Relaxed structures from a DFT study of these cases:
- solid W(iPr-amd)(C5Me5)(NtBu); molecular crystal, 4 formula units per primitive cell
- gaseous W(iPr-amd)(C5Me5)(NtBu); 4 formula units per primitive cell

They can include metastable forms, forms that only their symmetry keeps from distorting, and reference structures, such as a clean host or a free molecule. Many lattices were held, and may come from another functional.

The crystal (WC22H41N3), relaxed in rev-vdW-DF2 with the lattice free:
{"group": "Pnma", "cell": {"a": 17.186, "b": 14.62, "c": 9.176}, "sites": [["C", "4c", 0.0448, 0.25, 0.4399], ["C", "4c", 0.063, 0.25, 0.5998], ["C", "4c", 0.1607, 0.75, 0.332], ["C", "4c", 0.1876, 0.75, 0.8236], ["C", "4c", 0.2323, 0.25, 0.3877], ["C", "4c", 0.2495, 0.75, 0.3542], ["C", "8d", 0.0361, 0.1445, 0.0641], ["C", "8d", 0.0388, 0.2018, 0.1991], ["C", "8d", 0.0405, 0.1684, 0.3473], ["C", "8d", 0.0652, 0.0743, 0.3925], ["C", "8d", 0.1201, 0.5102, 0.7927], ["C", "8d", 0.1368, 0.6637, 0.2467], ["C", "8d", 0.1829, 0.5837, 0.7892], ["C", "8d", 0.2365, 0.5693, 0.6574], ["H", "4c", 0.1264, 0.25, 0.6194], ["H", "4c", 0.1874, 0.25, 0.3016], ["H", "4c", 0.2208, 0.25, 0.7478], ["H", "8d", 0.0209, 0.6489, 0.9908], ["H", "8d", 0.0389, 0.1892, 0.6544], ["H", "8d", 0.0419, 0.0209, 0.3202], ["H", "8d", 0.0461, 0.0585, 0.5038], ["H", "8d", 0.0475, 0.0721, 0.0886], ["H", "8d", 0.0733, 0.6622, 0.231], ["H", "8d", 0.0805, 0.1674, 0.9851], ["H", "8d", 0.0826, 0.5176, 0.6962], ["H", "8d", 0.0838, 0.5162, 0.8907], ["H", "8d", 0.1295, 0.0676, 0.3906], ["H", "8d", 0.1467, 0.0585, 0.7912], ["H", "8d", 0.1537, 0.6018, 0.3073], ["H", "8d", 0.1647, 0.6624, 0.1384], ["H", "8d", 0.202, 0.5757, 0.5565], ["H", "8d", 0.2163, 0.1202, 0.154], ["H", "8d", 0.218, 0.5769, 0.89], ["H", "8d", 0.2225, 0.1889, 0.4551], ["H", "8d", 0.232, 0.1889, 0.9152], ["H", "8d", 0.2369, 0.0007, 0.1606], ["N", "4c", 0.1228, 0.75, 0.4719], ["N", "8d", 0.1472, 0.6748, 0.7876], ["W", "4c", 0.073, 0.75, 0.6403]]}

A free molecule (22 C, 41 H, 3 N and 1 W atoms), relaxed in rev-vdW-DF2:
67
pbc="F F F"
H -0.454 3.267 -0.966
H -1.146 3.879 0.562
H 0.171 4.776 -0.239
H 2.914 2.347 0.474
H 2.51 3.929 -0.246
H 1.946 2.416 -1.021
H -0.13 -3.058 1.565
H 0.6 -3.588 3.108
H -0.819 -2.507 3.117
H 3.091 -1.107 1.856
H 2.854 -2.777 2.438
H 2.186 -2.271 0.855
H 4.176 -0.712 -2.313
H 3.539 -1.052 -0.679
H 3.454 0.602 -1.341
H 0.819 -0.164 -3.932
H 2.584 -0.157 -4.215
H 1.823 1.134 -3.235
H 0.939 -2.517 -2.99
H 2.707 -2.561 -3.253
H 2.029 -2.882 -1.628
H 2.93 1.175 2.562
H 1.853 0.688 3.886
H 1.768 2.343 3.223
H -2.929 -1.42 -3.173
H -1.35 -2.136 -2.773
H -1.434 -0.49 -3.432
H -1.896 1.791 -2.891
H -2.513 2.835 -1.598
H -3.614 1.718 -2.434
H -1.628 -3.447 -0.794
H -2.195 -3.363 0.882
H -3.361 -3.231 -0.453
H -4.042 1.787 1.659
H -3.174 2.859 0.541
H -2.338 2.188 1.962
H -3.925 -0.501 2.574
H -2.927 -1.966 2.472
H -2.204 -0.431 3.01
H 1.016 3.475 1.706
H 1.257 -1.238 3.592
N 0.967 -0.451 -1.25
N 0.328 1.612 1.029
N 0.432 -0.423 1.844
C -0.219 3.771 -0.017
C 2.131 2.913 -0.055
C 0.115 -2.747 2.591
C 2.38 -1.947 1.89
C 3.378 -0.465 -1.594
C 1.795 0.06 -3.477
C 1.915 -2.279 -2.541
C 1.912 1.285 2.967
C -1.929 -1.201 -2.754
C -2.587 1.83 -2.036
C -2.342 -2.947 -0.124
C -3.07 1.964 1.167
C -2.925 -0.881 2.306
C 0.823 2.961 0.744
C 1.054 -1.547 2.548
C 1.996 -0.779 -2.202
C 0.886 0.831 1.963
C -2.039 -0.65 -1.363
C -2.286 0.756 -1.033
C -2.173 -1.457 -0.147
C -2.67 0.768 0.361
C -2.603 -0.54 0.884
W -0.355 -0.074 -0.139

A free molecule (22 C, 41 H, 3 N and 1 W atoms), relaxed in rev-vdW-DF2:
67
pbc="F F F"
H 1.035 -2.32 2.227
H 0.256 -3.724 1.448
H 1.95 -3.841 1.995
H 2.94 -1.115 1.056
H 3.447 -1.595 -0.584
H 3.791 -2.669 0.799
H -1.282 1.741 -4.31
H -2.161 0.403 -3.523
H -1.591 1.788 -2.55
H 2.09 1.001 -2.891
H 1.167 2.053 -3.999
H 0.916 2.164 -2.228
H 1.413 2.013 3.163
H 3.073 2.606 2.862
H 2.682 0.873 2.645
H 1.076 3.759 -0.156
H 2.13 4.331 1.173
H 0.488 3.721 1.528
H 2.949 2.192 -0.884
H 3.969 2.709 0.488
H 3.592 0.978 0.254
H 2.528 -1.316 -2.933
H 1.126 -2.11 -3.672
H 2.063 -2.951 -2.407
H -1.568 2.751 2.043
H -0.913 1.629 3.253
H -2.668 1.906 3.157
H -0.617 -0.68 3.787
H -0.989 -2.319 3.228
H -2.286 -1.29 3.877
H -4.179 2.119 0.219
H -2.61 2.898 -0.095
H -3.38 1.92 -1.356
H -1.99 -3.485 1.579
H -1.636 -3.345 -0.16
H -3.317 -3.301 0.413
H -4.229 -1.71 -1.232
H -3.786 -0.177 -2.013
H -2.688 -1.575 -2.106
H 1.816 -3.532 -0.47
H 0.187 -0.247 -3.982
N 0.936 1.204 0.636
N 0.712 -1.748 -0.397
N -0.071 -0.358 -1.904
C 1.199 -3.171 1.548
C 3.053 -1.971 0.372
C -1.348 1.129 -3.397
C 1.111 1.474 -3.064
C 2.3 1.898 2.522
C 1.373 3.582 0.889
C 3.189 1.998 0.171
C 1.672 -1.978 -2.727
C -1.747 1.794 2.555
C -1.366 -1.288 3.259
C -3.196 1.985 -0.274
C -2.289 -2.98 0.651
C -3.387 -1.03 -1.449
C 1.692 -2.658 0.2
C -0.016 0.435 -3.134
C 1.933 2.156 1.049
C 0.77 -1.375 -1.682
C -1.88 0.664 1.577
C -1.648 -0.749 1.888
C -2.497 0.767 0.252
C -2.228 -1.489 0.79
C -2.73 -0.594 -0.176
W -0.33 0.048 0.205
